Relaxed structures: P6/mmm AlB2(10-11) on P-421m AgYTe2(101)

10 cells of AlB2(10-11) on 2 of AgYTe2(101), with [4-51-3] along [10-1]; the film is strained by +0.3% and −3.0% in the plane and +0.9% along its normal. The learned potential PET-MAD placed the film on the substrate, for up to three pairs of terminations. DFT then relaxed up to 6 Å on each side of the interface, with the rest of the substrate held and the rest of the film rigid, and the same atoms of each slab alone.

The interface (24 Ag, 60 Al, 120 B, 48 Te and 24 Y atoms), relaxed in r2SCAN+rVV10:
276
Lattice="0 8.4987 0 -14.2488 0 0 0 0 48" pbc="T T F"
Te -12.956 3.073 6.943
Te -5.831 3.073 6.943
Te -12.048 7.253 7.096
Te -4.923 7.253 7.096
Ag -11.047 1.191 7.846
Ag -3.922 1.191 7.846
Y -14.126 0.557 8.193
Y -7.002 0.557 8.193
Y -10.968 4.742 8.453
Y -3.844 4.742 8.453
Ag -14.207 4.212 9.193
Ag -7.082 4.212 9.193
Te -8.607 6.606 9.215
Te -1.482 6.606 9.215
Te -9.211 2.32 9.494
Te -2.087 2.32 9.494
Te -12.785 0.536 10.87
Te -5.661 0.536 10.87
Te -12.141 4.627 11.175
Te -5.016 4.627 11.175
Ag -10.642 7.089 11.158
Ag -3.518 7.089 11.158
Y -7.124 6.608 11.92
Y 0 6.608 11.92
Y -10.687 2.118 12.291
Y -3.562 2.118 12.291
Ag -7.124 1.607 13.076
Ag 0 1.607 13.076
Te -8.566 4.106 13.123
Te -1.442 4.106 13.123
Te -9.245 8.175 13.4
Te -2.12 8.175 13.4
Te -12.807 6.524 14.695
Te -5.682 6.524 14.695
Te -12.129 2.094 14.973
Te -5.004 2.094 14.973
Ag -10.687 4.593 15.019
Ag -3.562 4.593 15.019
Y -7.124 4.082 15.805
Y 0 4.082 15.805
Y -10.687 8.09 16.175
Y -3.562 8.09 16.175
Te -8.566 1.58 17.007
Te -1.442 1.58 17.007
Ag -7.124 7.579 16.961
Ag 0 7.579 16.961
Te -9.245 5.649 17.285
Te -2.12 5.649 17.285
Te -12.807 3.997 18.579
Te -5.682 3.997 18.579
Ag -10.687 2.067 18.903
Ag -3.562 2.067 18.903
Te -12.129 8.066 18.857
Te -5.004 8.066 18.857
Y -7.124 1.556 19.689
Y 0 1.556 19.689
Y -10.687 5.564 20.059
Y -3.562 5.564 20.059
Ag -7.124 5.053 20.845
Ag 0 5.053 20.845
Te -8.566 7.552 20.891
Te -1.442 7.552 20.891
Te -9.245 3.122 21.169
Te -2.12 3.122 21.169
Te -12.807 1.471 22.464
Te -5.682 1.471 22.464
Te -12.129 5.54 22.741
Te -5.004 5.54 22.741
Ag -10.687 8.039 22.788
Ag -3.562 8.039 22.788
Y -7.124 7.528 23.573
Y 0 7.528 23.573
Y -10.573 3.011 23.887
Y -3.475 2.965 23.953
Ag -7.203 2.44 24.651
Ag -0.151 2.403 24.686
Te -8.412 4.999 24.711
Te -1.354 5.014 25.018
Te -9.316 0.558 25.063
Te -2.209 0.511 25.181
Ag -4.077 5.737 25.478
Ag -11.107 5.489 25.781
Te -5.784 7.895 26.284
Te -12.929 7.722 26.382
Te -12.19 2.987 26.478
Te -5.083 3.134 26.511
Y -13.848 5.106 27.648
Y -6.782 5.433 27.732
Y -10.621 0.693 27.976
Te -9.604 6.412 27.953
Te -8.629 3.005 28.114
Y -3.792 0.813 28.261
Ag -0.576 8.001 28.366
Ag -6.896 0.862 28.498
Te -1.138 2.519 28.472
Te -3.715 6.085 28.51
B -5.728 0.299 30.425
B -8.657 3.669 30.41
B -12.974 4.653 30.422
B -1.543 8.031 30.44
B -10.11 1.214 30.543
B -0.008 1.995 30.467
B -4.424 2.923 30.513
B -2.869 5.423 30.517
Al -9.483 5.919 30.542
B -7.19 6.282 30.475
Al -6.6 2.517 30.637
Al -10.895 3.373 30.648
Al -13.742 6.828 30.625
B -11.613 7.242 30.585
Al -8.053 8.372 30.641
Al -12.318 0.82 30.748
Al -0.898 4.33 30.745
Al -5.249 5.011 30.713
Al -3.749 7.647 30.83
Al -2.363 1.697 30.864
B -4.617 1.362 31.128
B -13.178 3.093 31.08
B -3.205 3.906 31.133
B -7.494 4.729 31.086
B -11.779 5.654 31.093
B -6.01 7.282 31.143
B -0.381 0.533 31.177
B -8.906 2.188 31.192
B -1.774 6.492 31.175
B -10.371 8.168 31.171
B -3.7 0.828 32.535
B -7.928 1.644 32.489
B -12.242 2.54 32.465
B -2.239 3.364 32.483
B -6.55 4.198 32.49
B -10.809 5.079 32.459
B -0.817 5.941 32.506
B -5.083 6.755 32.503
B -9.36 7.594 32.474
B -13.672 8.48 32.513
Al -7.362 6.384 32.74
Al -5.943 0.448 32.755
Al -10.197 1.291 32.788
Al -0.227 2.183 32.808
Al -4.523 3.011 32.798
Al -8.78 3.849 32.792
Al -13.049 4.736 32.751
Al -3.086 5.562 32.804
Al -11.633 7.255 32.817
Al -1.639 8.111 32.839
B -11.034 3.527 33.136
B -9.595 6.051 33.142
B -8.163 0.095 33.154
B -12.476 0.995 33.174
B -2.486 1.831 33.197
B -6.748 2.65 33.175
B -1.052 4.378 33.169
B -5.343 5.208 33.17
B -13.886 6.934 33.203
B -3.896 7.758 33.192
B -11.51 0.441 34.509
B -1.546 1.294 34.537
B -5.809 2.134 34.533
B -10.09 2.987 34.51
B -0.11 3.837 34.521
B -4.391 4.683 34.521
B -8.655 5.528 34.513
B -12.937 6.387 34.532
B -2.955 7.23 34.531
B -7.231 8.073 34.514
Al -12.348 2.633 34.845
Al -10.918 5.177 34.844
Al -9.485 7.716 34.848
Al -13.765 0.087 34.865
Al -3.807 0.935 34.863
Al -8.059 1.768 34.854
Al -2.368 3.481 34.87
Al -6.649 4.327 34.851
Al -0.937 6.026 34.866
Al -5.225 6.88 34.864
B -6.037 0.587 35.192
B -10.312 1.436 35.192
B -0.337 2.286 35.192
B -4.612 3.136 35.192
B -8.887 3.986 35.192
B -13.161 4.836 35.192
B -3.187 5.686 35.192
B -7.462 6.536 35.192
B -11.736 7.385 35.192
B -1.762 8.235 35.192
B -5.127 0.037 36.551
B -9.402 0.887 36.551
B -13.677 1.736 36.551
B -3.702 2.586 36.551
B -7.977 3.436 36.551
B -12.252 4.286 36.551
B -2.277 5.136 36.551
B -6.552 5.986 36.551
B -10.827 6.836 36.551
B -0.853 7.686 36.551
Al -11.664 0.54 36.896
Al -1.69 1.39 36.896
Al -5.965 2.24 36.896
Al -10.239 3.09 36.896
Al -0.265 3.94 36.896
Al -4.54 4.79 36.896
Al -8.814 5.64 36.896
Al -13.089 6.49 36.896
Al -3.115 7.34 36.896
Al -7.39 8.189 36.896
B -13.92 0.195 37.241
B -3.946 1.044 37.241
B -8.221 1.894 37.241
B -12.495 2.744 37.241
B -2.521 3.594 37.241
B -6.796 4.444 37.241
B -11.07 5.294 37.241
B -1.096 6.144 37.241
B -5.371 6.994 37.241
B -9.646 7.843 37.241
B -2.998 0.495 38.585
B -7.273 1.345 38.585
B -11.547 2.195 38.585
B -1.573 3.045 38.585
B -5.848 3.895 38.585
B -10.123 4.744 38.585
B -0.148 5.594 38.585
B -4.423 6.444 38.585
B -8.698 7.294 38.585
B -12.972 8.144 38.585
Al -5.27 0.171 38.909
Al -9.544 1.021 38.909
Al -13.819 1.871 38.909
Al -3.845 2.721 38.909
Al -8.119 3.571 38.909
Al -12.394 4.421 38.909
Al -2.42 5.271 38.909
Al -6.694 6.12 38.909
Al -10.969 6.97 38.909
Al -0.995 7.82 38.909
B -11.778 0.647 39.238
B -1.804 1.496 39.238
B -6.078 2.346 39.238
B -10.353 3.196 39.238
B -0.379 4.046 39.238
B -4.654 4.896 39.238
B -8.928 5.746 39.238
B -13.203 6.596 39.238
B -3.229 7.446 39.238
B -7.503 8.296 39.238
B -10.845 0.114 40.621
B -0.871 0.964 40.621
B -5.145 1.814 40.621
B -9.42 2.664 40.621
B -13.695 3.514 40.621
B -3.72 4.364 40.621
B -7.995 5.214 40.621
B -12.27 6.064 40.621
B -2.296 6.913 40.621
B -6.57 7.763 40.621
Al -3.174 0.68 41.013
Al -7.448 1.53 41.013
Al -11.723 2.38 41.013
Al -1.749 3.229 41.013
Al -6.024 4.079 41.013
Al -10.298 4.929 41.013
Al -0.324 5.779 41.013
Al -4.599 6.629 41.013
Al -8.873 7.479 41.013
Al -13.148 8.329 41.013
B -5.326 0.241 41.151
B -9.601 1.091 41.151
B -13.875 1.941 41.151
B -3.901 2.791 41.151
B -8.176 3.641 41.151
B -12.45 4.491 41.151
B -2.476 5.341 41.151
B -6.751 6.191 41.151
B -11.025 7.04 41.151
B -1.051 7.89 41.151

The strained slab of P6/mmm AlB2(10-11) alone (60 Al and 120 B atoms), relaxed in r2SCAN+rVV10:
180
Lattice="0 8.4987 0 -14.2488 0 0 0 0 24" pbc="T T F"
B -5.923 0.387 6.679
Al -12.357 0.788 6.665
B -10.197 1.237 6.679
Al -2.383 1.638 6.665
B -0.223 2.086 6.679
Al -6.658 2.488 6.665
B -4.498 2.936 6.679
Al -10.933 3.338 6.665
B -8.772 3.786 6.679
Al -0.958 4.188 6.665
B -13.047 4.636 6.679
Al -5.233 5.038 6.665
B -3.073 5.486 6.679
Al -9.508 5.888 6.665
B -7.348 6.336 6.679
Al -13.782 6.737 6.665
B -11.622 7.185 6.679
Al -3.808 7.587 6.665
B -1.648 8.035 6.679
Al -8.083 8.437 6.665
B -0.414 0.521 7.247
B -4.688 1.371 7.247
B -8.963 2.221 7.247
B -13.237 3.071 7.247
B -3.263 3.92 7.247
B -7.538 4.77 7.247
B -11.813 5.62 7.247
B -1.839 6.47 7.247
B -6.113 7.32 7.247
B -10.388 8.17 7.247
B -3.71 0.813 8.599
B -7.984 1.663 8.599
B -12.259 2.513 8.599
B -2.285 3.363 8.599
B -6.559 4.213 8.599
B -10.834 5.063 8.599
B -0.86 5.913 8.599
B -5.135 6.763 8.599
B -9.409 7.613 8.599
B -13.684 8.463 8.599
Al -5.976 0.456 8.904
Al -10.251 1.306 8.904
Al -0.277 2.155 8.904
Al -4.551 3.005 8.904
Al -8.826 3.855 8.904
Al -13.101 4.705 8.904
Al -3.127 5.555 8.904
Al -7.401 6.405 8.904
Al -11.676 7.255 8.904
Al -1.702 8.105 8.904
B -8.234 0.123 9.289
B -12.509 0.973 9.289
B -2.535 1.822 9.289
B -6.81 2.672 9.289
B -11.084 3.522 9.289
B -1.11 4.372 9.289
B -5.385 5.222 9.289
B -9.659 6.072 9.289
B -13.934 6.922 9.289
B -3.96 7.772 9.289
B -11.554 0.433 10.635
B -1.58 1.283 10.635
B -5.855 2.133 10.635
B -10.13 2.982 10.635
B -0.155 3.832 10.635
B -4.43 4.682 10.635
B -8.705 5.532 10.635
B -12.979 6.382 10.635
B -3.005 7.232 10.635
B -7.28 8.082 10.635
Al -13.817 0.077 10.953
Al -3.843 0.927 10.953
Al -8.118 1.777 10.953
Al -12.393 2.627 10.953
Al -2.418 3.476 10.953
Al -6.693 4.326 10.953
Al -10.968 5.176 10.953
Al -0.994 6.026 10.953
Al -5.268 6.876 10.953
Al -9.543 7.726 10.953
B -6.085 0.586 11.315
B -10.359 1.435 11.315
B -0.385 2.285 11.315
B -4.66 3.135 11.315
B -8.934 3.985 11.315
B -13.209 4.835 11.315
B -3.235 5.685 11.315
B -7.51 6.535 11.315
B -11.784 7.385 11.315
B -1.81 8.235 11.315
B -5.175 0.036 12.674
B -9.45 0.886 12.674
B -13.724 1.736 12.674
B -3.75 2.585 12.674
B -8.025 3.435 12.674
B -12.299 4.285 12.674
B -2.325 5.135 12.674
B -6.6 5.985 12.674
B -10.874 6.835 12.674
B -0.9 7.685 12.674
Al -11.712 0.54 13.019
Al -1.738 1.389 13.019
Al -6.012 2.239 13.019
Al -10.287 3.089 13.019
Al -0.313 3.939 13.019
Al -4.587 4.789 13.019
Al -8.862 5.639 13.019
Al -13.137 6.489 13.019
Al -3.163 7.339 13.019
Al -7.437 8.188 13.019
B -13.968 0.194 13.364
B -3.994 1.044 13.364
B -8.268 1.893 13.364
B -12.543 2.743 13.364
B -2.569 3.593 13.364
B -6.843 4.443 13.364
B -11.118 5.293 13.364
B -1.144 6.143 13.364
B -5.419 6.993 13.364
B -9.693 7.843 13.364
B -3.046 0.494 14.709
B -7.32 1.344 14.709
B -11.595 2.194 14.709
B -1.621 3.044 14.709
B -5.896 3.894 14.709
B -10.17 4.743 14.709
B -0.196 5.593 14.709
B -4.471 6.443 14.709
B -8.745 7.293 14.709
B -13.02 8.143 14.709
Al -5.317 0.17 15.033
Al -9.592 1.02 15.033
Al -13.867 1.87 15.033
Al -3.892 2.72 15.033
Al -8.167 3.57 15.033
Al -12.442 4.42 15.033
Al -2.467 5.27 15.033
Al -6.742 6.12 15.033
Al -11.017 6.969 15.033
Al -1.043 7.819 15.033
B -11.826 0.646 15.361
B -1.851 1.496 15.361
B -6.126 2.345 15.361
B -10.401 3.195 15.361
B -0.427 4.045 15.361
B -4.701 4.895 15.361
B -8.976 5.745 15.361
B -13.251 6.595 15.361
B -3.276 7.445 15.361
B -7.551 8.295 15.361
B -10.893 0.114 16.744
B -0.918 0.963 16.744
B -5.193 1.813 16.744
B -9.468 2.663 16.744
B -13.742 3.513 16.744
B -3.768 4.363 16.744
B -8.043 5.213 16.744
B -12.317 6.063 16.744
B -2.343 6.912 16.744
B -6.618 7.762 16.744
Al -3.221 0.679 17.136
Al -7.496 1.529 17.136
Al -11.771 2.379 17.136
Al -1.796 3.228 17.136
Al -6.071 4.078 17.136
Al -10.346 4.928 17.136
Al -0.372 5.778 17.136
Al -4.646 6.628 17.136
Al -8.921 7.478 17.136
Al -13.196 8.328 17.136
B -5.374 0.24 17.274
B -9.648 1.09 17.274
B -13.923 1.94 17.274
B -3.949 2.79 17.274
B -8.223 3.64 17.274
B -12.498 4.49 17.274
B -2.524 5.34 17.274
B -6.798 6.19 17.274
B -11.073 7.039 17.274
B -1.099 7.889 17.274
